Relaxed structures from a DFT study of a vacancy of Al next to a vacancy of N in AlN (P63mc)

They can include metastable forms and reference structures, such as a clean host or a free molecule. Learned potentials proposed many of the starting structures, and made any amorphous part.

A periodic cell (149 Al and 149 N atoms), relaxed in DD-r2SCAN (23.6% exact exchange):
298
Lattice="15.468 0 0 -7.734 13.3956 0 0 0 14.8518" pbc="T T T"
Al 0.01 1.772 0
Al 3.099 1.79 0
Al 6.186 1.786 0.002
Al 9.275 1.781 0.004
Al 12.367 1.767 0.005
Al 4.64 4.468 0.003
Al 7.726 4.463 0.004
Al 10.814 4.458 0.002
Al 6.179 7.145 0.002
Al 9.26 7.148 0.005
Al -4.648 9.84 0
Al 4.636 9.821 -0.001
Al 7.727 9.824 0.002
Al -6.187 12.503 -0.001
Al -3.088 12.506 0
Al 0.002 12.501 0.003
Al 3.09 12.496 0.002
Al 6.184 12.497 0.002
Al -1.511 6.272 1.798
N 0.044 7.17 1.823
N 0 1.785 1.892
N 3.095 1.788 1.888
N 6.189 1.787 1.891
N 9.281 1.788 1.895
N 12.375 1.79 1.899
N -1.543 4.45 1.865
N 1.541 4.461 1.858
N 4.638 4.468 1.892
N 7.736 4.465 1.895
N 10.833 4.469 1.899
N 6.187 7.145 1.89
N 9.284 7.144 1.899
N -3.106 7.156 1.865
N 3.098 7.151 1.86
N -4.642 9.825 1.892
N -1.554 9.822 1.858
N 1.554 9.825 1.86
N 4.642 9.825 1.886
N 7.734 9.823 1.893
N -6.189 12.502 1.888
N -3.092 12.504 1.888
N 0.001 12.5 1.892
N 3.093 12.503 1.89
N 6.186 12.503 1.893
Al 1.557 0.893 2.468
Al 4.642 0.894 2.476
Al 7.731 0.886 2.479
Al 10.821 0.884 2.473
Al 13.925 0.889 2.474
Al 0.026 3.576 2.456
Al 3.086 3.583 2.485
Al 6.179 3.573 2.479
Al 9.275 3.569 2.479
Al 12.376 3.574 2.459
Al 1.553 6.255 2.531
Al 4.622 6.259 2.488
Al 7.722 6.251 2.473
Al 10.829 6.252 2.459
Al 0.006 8.935 2.531
Al 3.083 8.925 2.474
Al 6.179 8.929 2.476
Al 9.279 8.936 2.474
Al -3.078 8.951 2.456
Al -4.636 11.619 2.468
Al -1.542 11.599 2.485
Al 1.544 11.591 2.488
Al 4.635 11.604 2.476
Al 7.733 11.609 2.474
N 1.674 6.152 4.313
N -0.023 9.091 4.313
N 1.559 0.88 4.361
N 4.642 0.895 4.365
N 7.735 0.897 4.368
N 10.824 0.897 4.364
N 13.924 0.898 4.372
N 0.018 3.543 4.353
N 3.103 3.536 4.371
N 6.19 3.572 4.368
N 9.293 3.58 4.372
N 12.384 3.585 4.364
N 7.735 6.247 4.364
N 4.664 6.258 4.371
N 10.843 6.254 4.364
N 3.096 8.933 4.359
N 6.192 8.934 4.366
N 9.286 8.931 4.372
N -3.111 8.961 4.353
N -4.646 11.628 4.361
N -1.574 11.637 4.371
N 1.564 11.627 4.371
N 4.645 11.613 4.366
N 7.736 11.611 4.366
Al 6.186 1.786 4.95
Al 4.628 4.474 4.942
Al 3.042 7.129 4.939
Al 1.507 9.787 4.939
Al 4.625 9.815 4.947
Al 0.001 12.489 4.942
Al 0.034 1.741 4.952
Al 12.356 1.744 4.953
Al 3.106 1.781 4.955
Al 9.273 1.782 4.952
Al 1.574 4.502 4.955
Al 7.726 4.462 4.952
Al 10.824 4.464 4.974
Al 6.176 7.147 4.952
Al 9.235 7.15 4.953
Al -1.502 9.83 4.955
Al 7.724 9.827 4.952
Al -4.662 9.876 4.952
Al -6.189 12.502 4.953
Al -3.092 12.516 4.955
Al 3.09 12.492 4.952
Al 6.184 12.493 4.952
Al -1.51 4.114 5.086
Al -3.38 7.352 5.086
N -0.003 1.792 6.843
N 3.094 1.778 6.847
N 6.188 1.787 6.842
N 9.283 1.789 6.842
N 12.375 1.795 6.84
N 4.642 4.464 6.839
N 7.737 4.466 6.842
N 3.098 7.144 6.844
N 6.196 7.147 6.843
N 9.289 7.141 6.84
N -4.637 9.819 6.843
N 1.549 9.828 6.844
N 4.643 9.826 6.84
N 7.737 9.824 6.842
N -6.19 12.502 6.843
N -3.101 12.507 6.847
N -0.001 12.506 6.839
N 3.099 12.51 6.843
N 6.189 12.506 6.842
N 1.548 4.447 6.854
N -1.557 4.457 6.856
N 10.829 4.466 6.857
N -3.106 7.14 6.856
N -1.563 9.834 6.854
N -0.028 7.129 7.127
Al 1.553 0.892 7.431
Al 4.642 0.894 7.429
Al 7.732 0.889 7.422
Al 10.822 0.887 7.43
Al 13.922 0.889 7.431
Al 3.097 3.573 7.422
Al 6.182 3.573 7.422
Al 9.269 3.566 7.434
Al 1.522 6.266 7.398
Al 4.631 6.255 7.414
Al 7.726 6.25 7.43
Al 0 8.903 7.398
Al 3.082 8.924 7.412
Al 6.181 8.931 7.424
Al 9.278 8.934 7.431
Al -4.639 11.616 7.431
Al -1.545 11.613 7.422
Al 1.545 11.6 7.414
Al 4.637 11.605 7.424
Al 7.732 11.609 7.429
Al 0.034 3.574 7.466
Al 12.352 3.562 7.472
Al 10.807 6.238 7.472
Al -1.527 6.263 7.469
Al -3.075 8.96 7.466
N 1.544 0.892 9.319
N 4.641 0.894 9.319
N 7.735 0.897 9.315
N 10.829 0.897 9.318
N 13.919 0.892 9.319
N -0.01 3.571 9.343
N 3.1 3.562 9.316
N 6.191 3.572 9.315
N 9.281 3.573 9.322
N 12.37 3.565 9.345
N 1.581 6.229 9.34
N 4.653 6.249 9.31
N 7.738 6.251 9.318
N 10.818 6.252 9.345
N -3.1 8.923 9.343
N 3.099 8.934 9.31
N 6.191 8.932 9.315
N 9.279 8.93 9.319
N -0.003 8.972 9.34
N -4.643 11.609 9.319
N -1.553 11.621 9.316
N 1.551 11.623 9.31
N 4.643 11.613 9.315
N 7.734 11.61 9.318
N -1.604 6.219 9.367
Al 0 7.145 9.782
Al -0.001 1.779 9.909
Al 3.097 1.785 9.901
Al 6.188 1.787 9.9
Al 9.278 1.783 9.904
Al 12.372 1.773 9.913
Al -1.554 4.462 9.945
Al 1.562 4.466 9.901
Al 4.641 4.467 9.893
Al 7.729 4.465 9.904
Al 10.818 4.46 9.921
Al -3.101 7.141 9.945
Al 3.102 7.144 9.885
Al 6.185 7.145 9.896
Al 9.268 7.15 9.913
Al -4.647 9.827 9.909
Al -1.539 9.837 9.901
Al 1.55 9.831 9.885
Al 4.638 9.822 9.893
Al 7.729 9.824 9.903
Al -6.189 12.502 9.904
Al -3.093 12.507 9.901
Al 0.002 12.503 9.893
Al 3.093 12.501 9.896
Al 6.185 12.499 9.903
N -0.002 1.777 11.795
N 3.094 1.782 11.791
N 6.188 1.787 11.792
N 9.281 1.786 11.795
N 12.374 1.78 11.8
N -1.55 4.463 11.847
N 1.552 4.452 11.789
N 4.644 4.465 11.785
N 7.734 4.466 11.795
N 10.821 4.462 11.806
N -3.097 7.143 11.847
N -0.009 7.14 11.771
N 6.191 7.146 11.788
N 9.275 7.147 11.8
N 3.108 7.151 11.777
N -4.65 9.828 11.795
N -1.557 9.835 11.789
N 1.559 9.833 11.777
N 4.647 9.828 11.785
N 7.734 9.825 11.793
N -6.189 12.502 11.793
N -3.097 12.505 11.791
N 0.001 12.506 11.785
N 3.097 12.506 11.788
N 6.188 12.503 11.793
Al 1.556 6.254 12.323
Al 0.006 8.938 12.323
Al 1.552 0.89 12.376
Al 4.642 0.894 12.376
Al 7.732 0.891 12.377
Al 10.823 0.886 12.38
Al 13.922 0.887 12.382
Al 0.018 3.56 12.368
Al 3.101 3.57 12.372
Al 6.183 3.572 12.377
Al 9.27 3.567 12.383
Al 12.361 3.559 12.38
Al 10.809 6.247 12.38
Al -1.531 6.261 12.387
Al 4.641 6.252 12.368
Al 7.725 6.251 12.38
Al 3.097 8.933 12.361
Al 6.184 8.931 12.374
Al 9.275 8.935 12.382
Al -3.096 8.953 12.368
Al -4.641 11.616 12.376
Al -1.545 11.618 12.372
Al 1.548 11.611 12.368
Al 4.639 11.607 12.374
Al 7.732 11.609 12.377
N 1.572 6.246 14.216
N 3.097 8.933 14.248
N 0.007 8.956 14.216
N 1.552 0.89 14.267
N 4.642 0.894 14.266
N 7.733 0.894 14.268
N 10.823 0.89 14.272
N 13.921 0.892 14.274
N 0.015 3.553 14.254
N 3.102 3.569 14.258
N 6.187 3.571 14.268
N 9.276 3.57 14.274
N 12.356 3.556 14.27
N 4.648 6.247 14.256
N 7.729 6.25 14.272
N 10.804 6.244 14.27
N 6.187 8.93 14.265
N 9.279 8.931 14.274
N -3.103 8.954 14.254
N -4.641 11.616 14.267
N -1.546 11.619 14.258
N 1.547 11.619 14.256
N 4.64 11.61 14.265
N 7.733 11.61 14.269
N -1.542 6.254 14.4
Al -1.541 4.384 14.788
Al 1.562 4.471 14.836
Al 3.107 7.147 14.84
Al -3.161 7.19 14.788
Al 0.099 7.202 14.786
Al -1.535 9.834 14.836
Al 1.555 9.834 14.84

A periodic cell (149 Al and 149 N atoms, charge -1, net moment 1 μB), relaxed in DD-r2SCAN (23.6% exact exchange):
298
Lattice="15.468 0 0 -7.734 13.3956 0 0 0 14.8518" pbc="T T T"
Al 0.002 1.784 0.001
Al 3.094 1.791 0.002
Al 6.185 1.786 0.003
Al 9.276 1.782 0.003
Al 12.371 1.779 0.003
Al 4.636 4.469 0.004
Al 7.728 4.465 0.003
Al 10.821 4.462 0.002
Al 6.18 7.144 0.003
Al 9.272 7.147 0.003
Al -4.642 9.828 0.001
Al 4.635 9.821 0
Al 7.729 9.823 0.002
Al -6.187 12.503 0.001
Al -3.09 12.502 0.002
Al 0 12.498 0.004
Al 3.089 12.497 0.002
Al 6.184 12.5 0.002
N -0.003 1.787 1.892
N 3.092 1.787 1.889
N 6.186 1.787 1.893
N 9.279 1.786 1.894
N 12.374 1.788 1.895
N -1.548 4.463 1.887
N 1.541 4.46 1.861
N 4.636 4.468 1.893
N 7.732 4.465 1.894
N 10.826 4.465 1.895
N -3.097 7.146 1.887
N 6.187 7.145 1.89
N 9.282 7.144 1.895
N 0.014 7.154 1.863
N 3.097 7.153 1.861
N -4.642 9.822 1.893
N -1.555 9.822 1.861
N 1.555 9.823 1.861
N 4.643 9.826 1.887
N 7.734 9.823 1.893
N -6.189 12.503 1.891
N -3.094 12.502 1.889
N 0 12.499 1.893
N 3.093 12.503 1.89
N 6.186 12.504 1.893
Al -1.521 6.267 2.231
Al 1.55 0.895 2.475
Al 4.638 0.893 2.479
Al 7.73 0.885 2.481
Al 10.823 0.886 2.477
Al 13.922 0.892 2.477
Al 0.021 3.577 2.467
Al 3.083 3.583 2.487
Al 6.178 3.574 2.481
Al 9.273 3.569 2.479
Al 12.368 3.57 2.47
Al 10.822 6.248 2.47
Al 1.555 6.254 2.534
Al 4.622 6.26 2.489
Al 7.725 6.252 2.477
Al -3.08 8.948 2.467
Al 0.006 8.938 2.534
Al 3.084 8.926 2.475
Al 6.181 8.93 2.478
Al 9.279 8.933 2.477
Al -4.638 11.613 2.475
Al -1.544 11.596 2.487
Al 1.544 11.591 2.489
Al 4.636 11.606 2.478
Al 7.733 11.61 2.477
N 1.686 6.154 4.314
N -0.015 9.101 4.314
N 1.545 0.889 4.367
N 4.637 0.892 4.368
N 7.733 0.894 4.369
N 10.831 0.901 4.367
N 13.922 0.896 4.37
N 3.101 3.536 4.371
N -0.005 3.573 4.358
N 6.187 3.572 4.369
N 9.283 3.575 4.37
N 12.373 3.577 4.364
N 10.83 6.25 4.364
N 4.669 6.259 4.372
N 7.742 6.251 4.367
N -3.096 8.927 4.358
N 3.101 8.936 4.36
N 6.193 8.935 4.368
N 9.283 8.931 4.37
N -4.646 11.611 4.367
N -1.575 11.636 4.371
N 1.567 11.632 4.372
N 4.647 11.614 4.368
N 7.735 11.611 4.367
Al 4.625 4.475 4.943
Al 3.049 7.132 4.941
Al 1.513 9.792 4.941
Al 4.629 9.818 4.949
Al 0 12.486 4.943
Al 0.008 1.78 4.954
Al 3.097 1.781 4.956
Al 6.183 1.785 4.95
Al 9.276 1.781 4.952
Al 12.371 1.772 4.956
Al -1.538 4.357 4.994
Al 1.563 4.503 4.951
Al 7.727 4.465 4.952
Al 10.821 4.463 4.961
Al 6.185 7.148 4.953
Al 9.266 7.15 4.956
Al -3.184 7.208 4.994
Al -4.643 9.835 4.954
Al -1.507 9.82 4.951
Al 7.73 9.826 4.953
Al -6.19 12.502 4.953
Al -3.097 12.509 4.957
Al 3.095 12.501 4.953
Al 6.187 12.5 4.953
N -0.003 1.79 6.844
N 3.093 1.779 6.848
N 6.186 1.786 6.843
N 9.281 1.788 6.844
N 12.374 1.791 6.843
N 1.549 4.448 6.849
N -1.558 4.466 6.836
N 4.641 4.464 6.841
N 7.735 4.466 6.844
N 10.825 4.465 6.847
N -3.099 7.136 6.836
N 3.103 7.147 6.845
N 6.196 7.147 6.845
N 9.284 7.143 6.843
N -4.639 9.82 6.844
N -1.561 9.835 6.849
N 1.553 9.832 6.845
N 4.645 9.827 6.843
N 7.737 9.825 6.844
N -6.19 12.502 6.844
N -3.101 12.507 6.848
N -0.001 12.505 6.841
N 3.1 12.51 6.845
N 6.189 12.506 6.844
N -0.019 7.134 7.147
Al 1.547 0.894 7.428
Al 4.639 0.893 7.429
Al 7.731 0.889 7.423
Al 10.825 0.891 7.429
Al 13.921 0.894 7.429
Al 0.015 3.582 7.435
Al 3.092 3.574 7.422
Al 6.181 3.573 7.423
Al 9.274 3.569 7.43
Al 12.365 3.57 7.442
Al 10.82 6.246 7.442
Al 1.526 6.264 7.397
Al 4.633 6.256 7.416
Al 7.73 6.251 7.429
Al -3.079 8.94 7.436
Al 0 8.908 7.397
Al 3.083 8.925 7.415
Al 6.183 8.931 7.425
Al 9.281 8.932 7.429
Al -4.64 11.611 7.429
Al -1.547 11.608 7.422
Al 1.546 11.602 7.416
Al 4.638 11.607 7.425
Al 7.733 11.61 7.428
Al -1.53 6.262 7.455
N 1.544 0.892 9.32
N 4.64 0.894 9.321
N 7.734 0.897 9.316
N 10.827 0.897 9.32
N 13.919 0.893 9.32
N -0.009 3.571 9.324
N 3.1 3.562 9.317
N 6.19 3.571 9.316
N 9.28 3.572 9.321
N 12.368 3.564 9.326
N 1.589 6.226 9.335
N 4.654 6.25 9.313
N 7.736 6.251 9.32
N 10.817 6.251 9.326
N -3.099 8.925 9.324
N 3.098 8.934 9.315
N 6.19 8.932 9.317
N 9.279 8.93 9.32
N -0.002 8.981 9.335
N -4.644 11.609 9.32
N -1.554 11.621 9.317
N 1.551 11.624 9.313
N 4.643 11.613 9.317
N 7.733 11.61 9.32
N -1.604 6.219 9.357
Al 0.002 7.146 9.758
Al -0.001 1.786 9.902
Al 3.095 1.786 9.901
Al 6.187 1.787 9.9
Al 9.278 1.784 9.902
Al 12.372 1.781 9.907
Al -1.555 4.46 9.923
Al 1.555 4.466 9.897
Al 4.639 4.467 9.894
Al 7.73 4.465 9.903
Al 10.824 4.464 9.909
Al -3.103 7.141 9.923
Al 3.1 7.142 9.89
Al 6.186 7.145 9.898
Al 9.274 7.146 9.907
Al -4.642 9.824 9.903
Al -1.543 9.832 9.897
Al 1.547 9.831 9.89
Al 4.638 9.823 9.895
Al 7.731 9.824 9.903
Al -6.189 12.503 9.903
Al -3.094 12.505 9.901
Al 0 12.502 9.894
Al 3.093 12.503 9.898
Al 6.186 12.501 9.903
N -0.004 7.143 11.739
N -0.002 1.781 11.793
N 3.093 1.783 11.792
N 6.187 1.787 11.793
N 9.28 1.786 11.795
N 12.372 1.784 11.798
N -1.551 4.456 11.814
N 1.547 4.453 11.79
N 4.642 4.465 11.787
N 7.733 4.465 11.795
N 10.824 4.464 11.8
N -3.104 7.147 11.814
N 3.104 7.149 11.784
N 6.19 7.146 11.79
N 9.277 7.145 11.798
N -4.647 9.826 11.793
N -1.558 9.831 11.79
N 1.555 9.832 11.784
N 4.646 9.828 11.787
N 7.734 9.825 11.794
N -6.189 12.502 11.794
N -3.097 12.505 11.792
N -0.001 12.506 11.787
N 3.096 12.506 11.79
N 6.187 12.503 11.794
Al 1.542 6.258 12.33
Al 0.003 8.924 12.33
Al 1.548 0.893 12.377
Al 4.64 0.893 12.377
Al 7.731 0.89 12.377
Al 10.824 0.89 12.379
Al 13.921 0.891 12.379
Al 0.006 3.568 12.372
Al 3.095 3.573 12.372
Al 6.183 3.573 12.377
Al 9.275 3.57 12.38
Al 12.369 3.568 12.381
Al -1.532 6.261 12.352
Al 4.639 6.252 12.371
Al 7.729 6.252 12.379
Al 10.821 6.251 12.381
Al -3.095 8.939 12.372
Al 3.095 8.932 12.364
Al 6.184 8.931 12.375
Al 9.278 8.933 12.379
Al -4.641 11.612 12.377
Al -1.546 11.612 12.372
Al 1.546 11.609 12.371
Al 4.638 11.608 12.375
Al 7.733 11.61 12.378
N 1.551 6.252 14.229
N 0.002 8.935 14.229
N 3.097 8.933 14.249
N 1.547 0.893 14.268
N 4.64 0.893 14.267
N 7.732 0.893 14.269
N 10.825 0.893 14.27
N 13.92 0.893 14.271
N 0.001 3.566 14.262
N 3.097 3.571 14.26
N 6.185 3.572 14.269
N 9.277 3.571 14.272
N 12.368 3.568 14.274
N 4.644 6.249 14.259
N 10.82 6.249 14.274
N -1.544 6.254 14.28
N 7.732 6.251 14.271
N -3.1 8.936 14.262
N 6.187 8.931 14.266
N 9.279 8.931 14.271
N -4.642 11.611 14.268
N -1.547 11.614 14.26
N 1.545 11.615 14.258
N 4.64 11.611 14.266
N 7.733 11.61 14.269
Al -1.543 4.451 14.816
Al 1.551 4.474 14.839
Al 3.092 7.147 14.84
Al -3.104 7.156 14.816
Al 0.031 7.163 14.819
Al -1.537 9.824 14.839
Al 1.547 9.822 14.84

A periodic cell (149 Al and 149 N atoms, charge -2), relaxed in DD-r2SCAN (23.6% exact exchange):
298
Lattice="15.468 0 0 -7.734 13.3956 0 0 0 14.8518" pbc="T T T"
Al -0.001 1.791 0.004
Al 3.091 1.791 0.004
Al 6.184 1.785 0.005
Al 9.277 1.783 0.004
Al 12.372 1.786 0.003
Al 4.633 4.469 0.007
Al 7.729 4.465 0.004
Al 10.824 4.464 0.004
Al -0.002 7.144 0.011
Al 6.179 7.143 0.004
Al 9.279 7.144 0.003
Al -4.637 9.821 0.004
Al 4.634 9.82 0.002
Al 7.732 9.822 0.003
Al -6.187 12.504 0.003
Al -3.091 12.499 0.004
Al -0.002 12.496 0.007
Al 3.088 12.498 0.004
Al 6.184 12.503 0.003
N -0.004 1.788 1.893
N 3.091 1.787 1.89
N 6.185 1.786 1.895
N 9.277 1.784 1.894
N 12.371 1.786 1.892
N -1.553 4.47 1.895
N 1.539 4.459 1.864
N 4.634 4.468 1.895
N 7.729 4.465 1.894
N 10.82 4.462 1.892
N -3.094 7.138 1.895
N -0.018 7.135 1.901
N 6.185 7.145 1.891
N 9.278 7.143 1.892
N 3.093 7.153 1.864
N -4.642 9.821 1.893
N -1.557 9.821 1.864
N 1.553 9.82 1.864
N 4.643 9.826 1.889
N 7.734 9.824 1.893
N -6.188 12.503 1.894
N -3.095 12.501 1.89
N -0.002 12.497 1.895
N 3.092 12.502 1.891
N 6.187 12.504 1.893
Al 1.546 0.898 2.479
Al 4.635 0.891 2.481
Al 7.73 0.884 2.483
Al 10.825 0.888 2.48
Al 13.92 0.896 2.479
Al 0.006 3.586 2.473
Al 3.077 3.584 2.49
Al 6.176 3.574 2.483
Al 9.274 3.569 2.48
Al 12.371 3.574 2.478
Al 10.827 6.249 2.478
Al -1.543 6.254 2.524
Al 1.54 6.256 2.54
Al 4.618 6.26 2.491
Al 7.727 6.253 2.48
Al -3.079 8.931 2.473
Al 0 8.924 2.54
Al 3.081 8.924 2.478
Al 6.182 8.93 2.48
Al 9.282 8.93 2.479
Al -4.637 11.608 2.479
Al -1.546 11.59 2.49
Al 1.543 11.587 2.491
Al 4.636 11.607 2.48
Al 7.733 11.61 2.478
N 1.7 6.155 4.319
N -0.007 9.112 4.319
N 1.538 0.893 4.37
N 4.635 0.891 4.37
N 7.731 0.892 4.371
N 10.833 0.902 4.37
N 13.922 0.896 4.368
N 3.101 3.536 4.373
N -0.018 3.594 4.36
N 6.184 3.572 4.371
N 9.275 3.57 4.369
N 12.366 3.571 4.364
N 10.821 6.246 4.364
N 4.675 6.261 4.374
N 7.743 6.253 4.37
N -3.085 8.905 4.36
N 3.106 8.938 4.363
N 6.196 8.937 4.37
N 9.283 8.931 4.369
N -4.645 11.603 4.37
N -1.576 11.635 4.373
N 1.571 11.636 4.374
N 4.649 11.615 4.37
N 7.735 11.611 4.368
Al -0.006 1.809 4.95
Al -1.56 4.529 4.919
Al 1.552 4.503 4.947
Al 4.622 4.476 4.944
Al 10.824 4.464 4.948
Al -3.046 7.103 4.919
Al 3.055 7.133 4.943
Al -4.625 9.808 4.95
Al -1.512 9.81 4.947
Al 1.517 9.797 4.943
Al -0.001 12.483 4.944
Al 3.092 1.782 4.956
Al 6.182 1.784 4.951
Al 9.278 1.781 4.951
Al 12.378 1.792 4.953
Al 7.728 4.466 4.951
Al 6.192 7.148 4.954
Al 9.287 7.145 4.953
Al 4.633 9.82 4.951
Al 7.737 9.825 4.953
Al -6.189 12.503 4.953
Al -3.099 12.505 4.957
Al 3.098 12.506 4.954
Al 6.189 12.506 4.953
N -0.004 1.792 6.842
N 3.093 1.779 6.849
N 6.185 1.786 6.845
N 9.28 1.787 6.844
N 12.375 1.79 6.843
N -1.556 4.478 6.815
N 1.551 4.45 6.847
N 4.641 4.465 6.843
N 7.734 4.466 6.844
N 10.823 4.463 6.84
N -3.088 7.131 6.815
N 6.198 7.148 6.848
N 9.284 7.145 6.843
N 3.109 7.15 6.847
N -4.638 9.819 6.842
N -1.558 9.836 6.847
N 1.559 9.835 6.847
N 4.647 9.828 6.846
N 7.738 9.826 6.845
N -6.188 12.503 6.845
N -3.101 12.507 6.849
N -0.001 12.505 6.843
N 3.101 12.512 6.848
N 6.191 12.507 6.845
N -0.01 7.14 7.176
Al 1.544 0.898 7.424
Al 4.638 0.893 7.429
Al 7.732 0.889 7.423
Al 10.829 0.896 7.427
Al 13.922 0.899 7.425
Al 0 3.593 7.411
Al 3.088 3.575 7.421
Al 6.182 3.574 7.423
Al 9.279 3.572 7.426
Al 12.379 3.581 7.416
Al -1.531 6.262 7.442
Al 1.533 6.263 7.397
Al 4.636 6.257 7.418
Al 7.736 6.253 7.427
Al 10.837 6.252 7.416
Al -3.076 8.921 7.411
Al 0.002 8.914 7.397
Al 3.085 8.926 7.418
Al 6.187 8.932 7.425
Al 9.285 8.93 7.425
Al -4.638 11.606 7.425
Al -1.548 11.605 7.421
Al 1.549 11.604 7.418
Al 4.64 11.61 7.425
Al 7.734 11.611 7.427
N 1.544 0.892 9.318
N 4.64 0.894 9.321
N 7.733 0.897 9.317
N 10.828 0.897 9.319
N 13.92 0.893 9.318
N -0.008 3.573 9.312
N 3.1 3.561 9.318
N 6.189 3.571 9.317
N 9.28 3.572 9.319
N 12.369 3.565 9.312
N 1.598 6.223 9.334
N 4.656 6.25 9.316
N 7.737 6.251 9.319
N 10.818 6.251 9.312
N -3.097 8.925 9.312
N 3.099 8.935 9.319
N 6.191 8.933 9.319
N 9.279 8.931 9.318
N 0 8.99 9.335
N -4.644 11.609 9.319
N -1.554 11.622 9.318
N 1.553 11.625 9.316
N 4.644 11.613 9.319
N 7.734 11.61 9.32
N -1.603 6.22 9.351
Al 0.003 7.147 9.735
Al -0.001 1.793 9.897
Al 3.094 1.786 9.9
Al 6.186 1.787 9.901
Al 9.279 1.786 9.901
Al 12.373 1.787 9.9
Al -1.555 4.461 9.91
Al 1.552 4.465 9.895
Al 4.638 4.467 9.895
Al 7.732 4.465 9.901
Al 10.829 4.467 9.897
Al -3.102 7.141 9.91
Al 3.1 7.141 9.894
Al 6.189 7.145 9.899
Al 9.28 7.144 9.9
Al -4.636 9.82 9.897
Al -1.545 9.829 9.895
Al 1.546 9.832 9.894
Al 4.639 9.823 9.897
Al 7.734 9.824 9.902
Al -6.188 12.503 9.901
Al -3.095 12.504 9.9
Al 0 12.501 9.895
Al 3.094 12.505 9.899
Al 6.187 12.504 9.902
N -0.002 7.144 11.724
N -0.002 1.783 11.79
N 3.093 1.783 11.793
N 6.186 1.786 11.794
N 9.279 1.786 11.794
N 12.372 1.786 11.794
N -1.551 4.454 11.799
N 1.545 4.455 11.791
N 4.641 4.464 11.788
N 7.732 4.465 11.794
N 10.826 4.465 11.793
N -3.106 7.148 11.799
N 3.103 7.148 11.789
N 6.19 7.145 11.792
N 9.279 7.144 11.794
N -4.644 9.825 11.79
N -1.558 9.828 11.791
N 1.554 9.831 11.789
N 4.646 9.828 11.789
N 7.735 9.825 11.794
N -6.189 12.503 11.794
N -3.097 12.504 11.793
N -0.001 12.505 11.789
N 3.095 12.506 11.792
N 6.188 12.504 11.794
Al -1.532 6.261 12.341
Al 1.532 6.261 12.337
Al 0 8.914 12.337
Al 1.545 0.895 12.377
Al 4.638 0.893 12.378
Al 7.732 0.89 12.378
Al 10.826 0.892 12.378
Al 13.921 0.895 12.377
Al -0.001 3.573 12.376
Al 3.091 3.574 12.373
Al 6.183 3.573 12.378
Al 9.279 3.572 12.377
Al 12.374 3.573 12.381
Al 4.637 6.252 12.374
Al 7.732 6.252 12.378
Al 10.828 6.252 12.382
Al -3.094 8.931 12.376
Al 3.093 8.931 12.368
Al 6.185 8.931 12.377
Al 9.281 8.931 12.377
Al -4.64 11.609 12.377
Al -1.547 11.607 12.373
Al 1.545 11.607 12.374
Al 4.639 11.609 12.376
Al 7.733 11.61 12.378
N -1.546 6.253 14.246
N 1.538 6.255 14.239
N -0.002 8.923 14.239
N 1.544 0.893 14.268
N 4.638 0.893 14.269
N 7.731 0.892 14.27
N 10.825 0.893 14.269
N 13.92 0.893 14.268
N -0.006 3.571 14.264
N 3.094 3.572 14.261
N 6.184 3.572 14.27
N 9.277 3.571 14.269
N 12.371 3.573 14.273
N 4.64 6.249 14.261
N 10.825 6.249 14.273
N 7.732 6.251 14.269
N -3.099 8.927 14.264
N 3.097 8.933 14.252
N 6.187 8.931 14.267
N 9.279 8.93 14.269
N -4.642 11.608 14.268
N -1.548 11.611 14.261
N 1.544 11.612 14.261
N 4.64 11.611 14.267
N 7.733 11.61 14.27
Al -1.546 4.477 14.848
Al 1.544 4.476 14.844
Al -3.084 7.141 14.848
Al 3.082 7.145 14.844
Al -1.54 9.817 14.844
Al 1.541 9.815 14.844
